Relaxed crystal structures

Y4TiN5 (I4/mmm), relaxed in r2SCAN:
{"group": "I4/mmm", "cell": {"a": 3.392, "c": 23.721}, "sites": [["Y", "4e", 0, 0, 0.1989], ["Y", "4e", 0, 0, 0.4055], ["Ti", "2a", 0, 0, 0], ["N", "2b", 0, 0, 0.5], ["N", "4e", 0, 0, 0.0885], ["N", "4e", 0, 0, 0.3016]]}

Y4ZrN5 (I4/mmm), relaxed in r2SCAN:
{"group": "I4/mmm", "cell": {"a": 3.414, "c": 24.106}, "sites": [["Y", "4e", 0, 0, 0.1997], ["Y", "4e", 0, 0, 0.4018], ["Zr", "2a", 0, 0, 0], ["N", "2b", 0, 0, 0.5], ["N", "4e", 0, 0, 0.0936], ["N", "4e", 0, 0, 0.301]]}

Sc4ZrN5 (I4/mmm), relaxed in r2SCAN:
{"group": "I4/mmm", "cell": {"a": 3.194, "c": 22.546}, "sites": [["Sc", "4e", 0, 0, 0.2009], ["Sc", "4e", 0, 0, 0.3973], ["Zr", "2a", 0, 0, 0], ["N", "2b", 0, 0, 0.5], ["N", "4e", 0, 0, 0.0998], ["N", "4e", 0, 0, 0.2999]]}

Lu4HfN5 (I4/mmm), relaxed in r2SCAN:
{"group": "I4/mmm", "cell": {"a": 3.312, "c": 23.397}, "sites": [["Lu", "4e", 0, 0, 0.2], ["Lu", "4e", 0, 0, 0.4004], ["Hf", "2a", 0, 0, 0], ["N", "2b", 0, 0, 0.5], ["N", "4e", 0, 0, 0.0953], ["N", "4e", 0, 0, 0.3008]]}
